Relaxed structures from a DFT study of a vacancy of Ge in Ge (Fd-3m); at the measured lattice

They can include metastable forms, forms that only their symmetry keeps from distorting, and reference structures, such as a clean host or a free molecule. Many lattices were held, and may come from another functional. Learned potentials proposed many of the starting structures, and made any amorphous part.

A supercell with the defect (215 Ge atoms, charge -1, net moment 1 μB), relaxed in HSE06:
215
Lattice="-16.9712 0.0001 0 -0.0001 16.9732 0 0 0 -16.9735" pbc="T T T"
Ge -16.261 0.699 -16.278
Ge -10.604 0.706 -16.265
Ge -4.946 0.709 -16.263
Ge -13.432 3.54 -16.269
Ge -7.775 3.543 -16.261
Ge -16.268 6.378 -16.252
Ge -10.605 6.374 -16.26
Ge -16.264 12.022 -16.251
Ge -10.604 12.018 -16.264
Ge -13.435 14.844 -16.267
Ge -7.774 14.848 -16.262
Ge -2.113 14.841 -16.256
Ge -2.114 3.556 -16.246
Ge -4.932 6.379 -16.245
Ge -13.454 9.204 -16.248
Ge -7.732 9.194 -16.219
Ge -2.114 9.191 -16.235
Ge -4.933 12.006 -16.24
Ge -12.014 2.128 -14.851
Ge -0.704 2.111 -14.861
Ge -14.847 4.954 -14.854
Ge -14.847 16.265 -14.856
Ge -3.532 16.262 -14.854
Ge -6.36 2.125 -14.85
Ge -9.182 4.964 -14.846
Ge -3.525 4.98 -14.814
Ge -12.027 7.787 -14.85
Ge -6.274 7.794 -14.765
Ge -0.683 7.8 -14.81
Ge -14.884 10.595 -14.817
Ge -9.184 10.604 -14.843
Ge -3.493 10.622 -14.796
Ge -12.021 13.428 -14.848
Ge -6.353 13.433 -14.846
Ge -0.713 13.423 -14.829
Ge -9.189 16.264 -14.849
Ge -16.249 3.513 -13.452
Ge -13.424 0.699 -13.441
Ge -7.777 0.71 -13.434
Ge -2.12 0.702 -13.436
Ge -10.603 3.548 -13.434
Ge -4.943 3.541 -13.429
Ge -13.451 6.379 -13.433
Ge -7.757 6.377 -13.421
Ge -2.106 6.41 -13.37
Ge -10.609 9.194 -13.43
Ge -13.451 12.023 -13.437
Ge -7.758 12.008 -13.429
Ge -2.03 11.967 -13.357
Ge -16.26 14.849 -13.442
Ge -10.601 14.841 -13.436
Ge -4.94 14.847 -13.432
Ge -4.791 9.185 -13.284
Ge -16.358 9.283 -13.343
Ge -14.84 2.111 -12.027
Ge -9.186 2.133 -12.02
Ge -3.529 2.119 -12.019
Ge -0.685 4.927 -12.043
Ge -12.027 4.965 -12.025
Ge -6.338 4.968 -12.013
Ge -14.893 7.799 -12.045
Ge -9.183 7.789 -12.015
Ge -12.036 10.605 -12.023
Ge -6.323 10.608 -12.004
Ge -14.875 13.422 -12.017
Ge -9.183 13.424 -12.02
Ge -3.514 13.417 -12.041
Ge -12.016 16.257 -12.021
Ge -6.359 16.263 -12.024
Ge -0.706 16.258 -12.024
Ge -3.246 7.882 -11.709
Ge -1.005 10.358 -11.729
Ge -16.346 11.965 -10.7
Ge -16.266 0.703 -10.61
Ge -10.609 0.713 -10.613
Ge -4.95 0.705 -10.607
Ge -7.767 3.549 -10.604
Ge -2.123 3.545 -10.607
Ge -13.455 3.554 -10.616
Ge -16.331 6.41 -10.619
Ge -10.608 6.372 -10.608
Ge -4.894 6.391 -10.608
Ge -13.467 9.192 -10.615
Ge -7.754 9.19 -10.599
Ge -10.611 12.012 -10.61
Ge -4.894 12.001 -10.588
Ge -13.447 14.84 -10.618
Ge -7.771 14.843 -10.609
Ge -2.122 14.839 -10.609
Ge -1.028 7.884 -9.488
Ge -3.37 10.467 -9.364
Ge -12.03 2.134 -9.196
Ge -6.371 2.114 -9.193
Ge -0.71 2.12 -9.201
Ge -3.556 4.93 -9.171
Ge -14.886 4.979 -9.205
Ge -9.189 4.961 -9.195
Ge -12.031 7.791 -9.207
Ge -6.334 7.776 -9.185
Ge -14.907 10.622 -9.237
Ge -9.184 10.604 -9.2
Ge -12.035 13.425 -9.202
Ge -6.342 13.427 -9.191
Ge -0.688 13.416 -9.216
Ge -14.849 16.262 -9.199
Ge -9.198 16.26 -9.194
Ge -3.529 16.264 -9.2
Ge -16.418 9.183 -7.94
Ge -13.438 0.709 -7.785
Ge -7.789 0.703 -7.779
Ge -2.122 0.706 -7.78
Ge -16.272 3.541 -7.786
Ge -10.613 3.547 -7.784
Ge -4.963 3.513 -7.767
Ge -13.456 6.378 -7.796
Ge -7.771 6.372 -7.782
Ge -2.116 6.391 -7.834
Ge -10.608 9.193 -7.786
Ge -4.893 9.232 -7.837
Ge -13.464 12.006 -7.796
Ge -7.769 12.018 -7.783
Ge -2.143 11.999 -7.838
Ge -16.27 14.847 -7.79
Ge -10.616 14.84 -7.785
Ge -4.95 14.858 -7.779
Ge -14.937 7.793 -6.456
Ge -14.851 2.125 -6.37
Ge -9.199 2.128 -6.366
Ge -3.537 2.114 -6.358
Ge -12.032 4.964 -6.373
Ge -6.364 4.952 -6.364
Ge -0.717 4.965 -6.389
Ge -9.189 7.784 -6.37
Ge -3.543 7.775 -6.396
Ge -12.034 10.606 -6.381
Ge -6.341 10.604 -6.388
Ge -0.727 10.607 -6.408
Ge -14.856 13.433 -6.376
Ge -9.192 13.43 -6.37
Ge -3.537 13.427 -6.39
Ge -12.023 16.263 -6.369
Ge -6.369 16.268 -6.361
Ge -0.706 16.263 -6.371
Ge -16.266 0.71 -4.952
Ge -10.61 0.707 -4.953
Ge -13.44 3.543 -4.954
Ge -2.125 3.547 -4.961
Ge -16.279 6.376 -4.971
Ge -10.611 6.373 -4.955
Ge -4.948 6.374 -4.959
Ge -13.484 9.194 -4.998
Ge -7.767 9.198 -4.962
Ge -2.13 9.189 -4.975
Ge -16.273 12.009 -4.972
Ge -10.612 12.017 -4.955
Ge -4.945 12.019 -4.959
Ge -13.44 14.848 -4.955
Ge -2.121 14.842 -4.959
Ge -4.951 0.703 -4.94
Ge -7.781 3.541 -4.948
Ge -7.781 14.846 -4.949
Ge -12.041 7.784 -3.557
Ge -12.023 2.124 -3.539
Ge -6.363 2.129 -3.53
Ge -0.709 2.132 -3.542
Ge -14.856 4.964 -3.546
Ge -9.194 4.957 -3.535
Ge -3.536 4.96 -3.541
Ge -6.359 7.785 -3.54
Ge -0.714 7.789 -3.546
Ge -14.86 10.605 -3.546
Ge -9.188 10.605 -3.542
Ge -3.53 10.604 -3.544
Ge -12.023 13.433 -3.539
Ge -6.36 13.431 -3.536
Ge -0.709 13.424 -3.546
Ge -14.853 16.263 -3.54
Ge -9.193 16.265 -3.536
Ge -3.536 16.259 -3.532
Ge -13.437 0.706 -2.124
Ge -7.776 0.707 -2.118
Ge -2.117 0.713 -2.119
Ge -16.267 3.547 -2.125
Ge -10.607 3.54 -2.122
Ge -4.946 3.548 -2.115
Ge -13.441 6.375 -2.123
Ge -7.773 6.373 -2.117
Ge -2.122 6.371 -2.122
Ge -16.273 9.194 -2.119
Ge -10.608 9.2 -2.12
Ge -4.944 9.193 -2.12
Ge -13.439 12.017 -2.125
Ge -7.774 12.017 -2.116
Ge -2.12 12.012 -2.119
Ge -16.265 14.841 -2.127
Ge -10.608 14.849 -2.121
Ge -4.945 14.84 -2.113
Ge -14.85 2.127 -0.714
Ge -9.19 2.124 -0.705
Ge -3.534 2.135 -0.698
Ge -12.018 4.957 -0.711
Ge -6.357 4.964 -0.695
Ge -0.705 4.964 -0.702
Ge -14.853 7.787 -0.701
Ge -9.172 7.784 -0.688
Ge -3.522 7.791 -0.698
Ge -12.028 10.604 -0.701
Ge -6.349 10.605 -0.695
Ge -0.707 10.605 -0.693
Ge -14.853 13.428 -0.707
Ge -9.19 13.434 -0.706
Ge -3.528 13.426 -0.695
Ge -12.021 16.264 -0.707
Ge -6.361 16.264 -0.705
Ge -0.709 16.257 -0.713

A supercell with the defect (215 Ge atoms, charge -1, net moment 3 μB), relaxed in HSE06:
215
Lattice="-16.9712 0.0001 0 -0.0001 16.9732 0 0 0 -16.9735" pbc="T T T"
Ge -16.267 0.703 -16.262
Ge -10.607 0.706 -16.265
Ge -4.947 0.708 -16.264
Ge -13.437 3.536 -16.264
Ge -7.775 3.538 -16.265
Ge -2.121 3.548 -16.253
Ge -16.269 6.368 -16.26
Ge -10.607 6.368 -16.263
Ge -4.945 6.369 -16.26
Ge -7.767 9.194 -16.253
Ge -16.272 12.014 -16.251
Ge -10.611 12.02 -16.261
Ge -4.948 12.019 -16.26
Ge -13.44 14.847 -16.261
Ge -7.78 14.85 -16.264
Ge -13.456 9.194 -16.246
Ge -2.123 9.192 -16.247
Ge -2.122 14.832 -16.246
Ge -14.851 4.952 -14.85
Ge -6.363 13.436 -14.851
Ge -12.022 2.121 -14.849
Ge -6.36 2.126 -14.849
Ge -0.708 2.123 -14.849
Ge -9.188 4.954 -14.848
Ge -3.53 4.975 -14.829
Ge -12.024 7.781 -14.848
Ge -6.34 7.785 -14.83
Ge -0.709 7.772 -14.833
Ge -14.885 10.596 -14.816
Ge -9.191 10.607 -14.849
Ge -3.543 10.607 -14.833
Ge -12.029 13.431 -14.845
Ge -0.72 13.402 -14.817
Ge -14.856 16.259 -14.845
Ge -9.194 16.265 -14.849
Ge -3.535 16.264 -14.848
Ge -13.44 0.703 -13.433
Ge -7.778 0.707 -13.435
Ge -2.122 0.706 -13.432
Ge -16.268 3.541 -13.433
Ge -10.606 3.537 -13.435
Ge -4.946 3.544 -13.433
Ge -13.441 6.369 -13.433
Ge -7.77 6.369 -13.433
Ge -2.146 6.416 -13.382
Ge -16.329 9.201 -13.373
Ge -10.608 9.193 -13.432
Ge -4.899 9.17 -13.383
Ge -13.451 12.014 -13.428
Ge -7.774 12.018 -13.433
Ge -2.115 11.96 -13.373
Ge -16.273 14.837 -13.428
Ge -10.611 14.847 -13.433
Ge -4.948 14.847 -13.433
Ge -14.853 2.124 -12.022
Ge -9.185 2.13 -12.02
Ge -3.529 2.129 -12.02
Ge -12.022 4.955 -12.022
Ge -6.332 4.983 -12.017
Ge -0.704 4.972 -12.026
Ge -14.869 7.772 -12.02
Ge -9.185 7.786 -12.02
Ge -12.028 10.603 -12.018
Ge -6.343 10.612 -12.027
Ge -14.886 13.404 -12.01
Ge -9.191 13.434 -12.023
Ge -3.543 13.42 -12.021
Ge -12.031 16.257 -12.018
Ge -6.36 16.266 -12.023
Ge -0.712 16.259 -12.017
Ge -3.34 7.975 -11.854
Ge -0.897 10.419 -11.831
Ge -16.269 0.706 -10.607
Ge -10.608 0.706 -10.611
Ge -4.946 0.709 -10.608
Ge -13.449 3.547 -10.609
Ge -7.762 3.554 -10.613
Ge -2.122 3.555 -10.608
Ge -16.32 6.416 -10.583
Ge -10.606 6.368 -10.609
Ge -4.882 6.434 -10.644
Ge -13.454 9.192 -10.607
Ge -7.759 9.193 -10.608
Ge -16.327 11.961 -10.614
Ge -10.608 12.017 -10.608
Ge -4.899 11.969 -10.585
Ge -13.455 14.832 -10.608
Ge -7.767 14.839 -10.609
Ge -2.123 14.833 -10.606
Ge -0.874 7.977 -9.389
Ge -3.338 10.442 -9.39
Ge -12.024 2.129 -9.195
Ge -6.357 2.131 -9.197
Ge -0.71 2.129 -9.2
Ge -14.872 4.976 -9.199
Ge -9.183 4.959 -9.197
Ge -3.531 4.984 -9.199
Ge -12.024 7.785 -9.199
Ge -6.331 7.785 -9.198
Ge -14.867 10.608 -9.186
Ge -9.184 10.605 -9.2
Ge -12.023 13.434 -9.195
Ge -6.34 13.415 -9.199
Ge -0.708 13.42 -9.186
Ge -14.854 16.264 -9.194
Ge -9.185 16.263 -9.195
Ge -3.53 16.263 -9.2
Ge -13.438 0.708 -7.782
Ge -7.774 0.71 -7.784
Ge -2.121 0.709 -7.783
Ge -16.268 3.545 -7.784
Ge -10.604 3.542 -7.785
Ge -4.94 3.551 -7.79
Ge -13.442 6.37 -7.784
Ge -7.764 6.376 -7.789
Ge -2.085 6.434 -7.848
Ge -16.317 9.172 -7.829
Ge -10.605 9.194 -7.783
Ge -4.881 9.231 -7.849
Ge -13.44 12.02 -7.78
Ge -7.77 12.018 -7.783
Ge -2.145 11.97 -7.829
Ge -16.268 14.847 -7.782
Ge -10.606 14.85 -7.782
Ge -4.945 14.845 -7.785
Ge -14.852 2.126 -6.368
Ge -9.19 2.125 -6.369
Ge -3.532 2.131 -6.373
Ge -12.02 4.956 -6.371
Ge -6.358 4.957 -6.371
Ge -0.713 4.983 -6.397
Ge -14.871 7.785 -6.389
Ge -9.183 7.783 -6.373
Ge -3.531 7.785 -6.398
Ge -12.021 10.608 -6.369
Ge -6.332 10.603 -6.397
Ge -0.704 10.613 -6.385
Ge -14.851 13.437 -6.366
Ge -9.188 13.434 -6.368
Ge -3.53 13.416 -6.39
Ge -12.021 16.267 -6.366
Ge -6.359 16.266 -6.37
Ge -0.707 16.266 -6.369
Ge -16.266 0.708 -4.951
Ge -10.606 0.708 -4.952
Ge -4.945 0.71 -4.956
Ge -13.436 3.539 -4.953
Ge -7.774 3.54 -4.955
Ge -2.116 3.553 -4.967
Ge -16.268 6.369 -4.959
Ge -10.604 6.37 -4.956
Ge -4.941 6.377 -4.965
Ge -13.448 9.195 -4.961
Ge -7.761 9.199 -4.968
Ge -2.122 9.193 -4.969
Ge -16.267 12.019 -4.954
Ge -10.605 12.02 -4.951
Ge -4.946 12.019 -4.959
Ge -2.121 14.839 -4.962
Ge -7.776 14.851 -4.953
Ge -13.437 14.851 -4.95
Ge -12.021 2.122 -3.537
Ge -6.361 2.125 -3.54
Ge -0.71 2.129 -3.544
Ge -14.854 4.954 -3.54
Ge -9.189 4.954 -3.54
Ge -3.533 4.958 -3.546
Ge -12.024 7.781 -3.543
Ge -6.356 7.783 -3.545
Ge -0.71 7.785 -3.543
Ge -14.853 10.608 -3.537
Ge -9.185 10.605 -3.544
Ge -3.529 10.604 -3.543
Ge -12.022 13.434 -3.535
Ge -6.361 13.435 -3.54
Ge -0.707 13.435 -3.537
Ge -14.852 16.265 -3.535
Ge -9.191 16.266 -3.537
Ge -3.534 16.263 -3.543
Ge -13.437 0.706 -2.121
Ge -7.776 0.708 -2.122
Ge -2.118 0.706 -2.119
Ge -16.267 3.537 -2.122
Ge -10.606 3.538 -2.123
Ge -4.946 3.541 -2.125
Ge -13.438 6.368 -2.122
Ge -7.773 6.37 -2.124
Ge -2.122 6.369 -2.123
Ge -16.269 9.193 -2.119
Ge -10.609 9.198 -2.119
Ge -4.946 9.194 -2.123
Ge -13.44 12.019 -2.116
Ge -7.778 12.021 -2.122
Ge -2.123 12.017 -2.12
Ge -16.267 14.848 -2.116
Ge -4.947 14.849 -2.121
Ge -10.608 14.85 -2.121
Ge -14.853 2.121 -0.707
Ge -9.19 2.123 -0.707
Ge -3.535 2.129 -0.704
Ge -12.021 4.952 -0.708
Ge -6.359 4.955 -0.707
Ge -0.708 4.955 -0.707
Ge -14.854 7.781 -0.704
Ge -9.186 7.78 -0.705
Ge -3.53 7.785 -0.704
Ge -12.031 10.604 -0.697
Ge -6.36 10.607 -0.707
Ge -0.712 10.603 -0.7
Ge -14.856 13.431 -0.699
Ge -9.194 13.435 -0.706
Ge -3.535 13.434 -0.704
Ge -12.023 16.264 -0.705
Ge -6.364 16.267 -0.707
Ge -0.712 16.257 -0.697
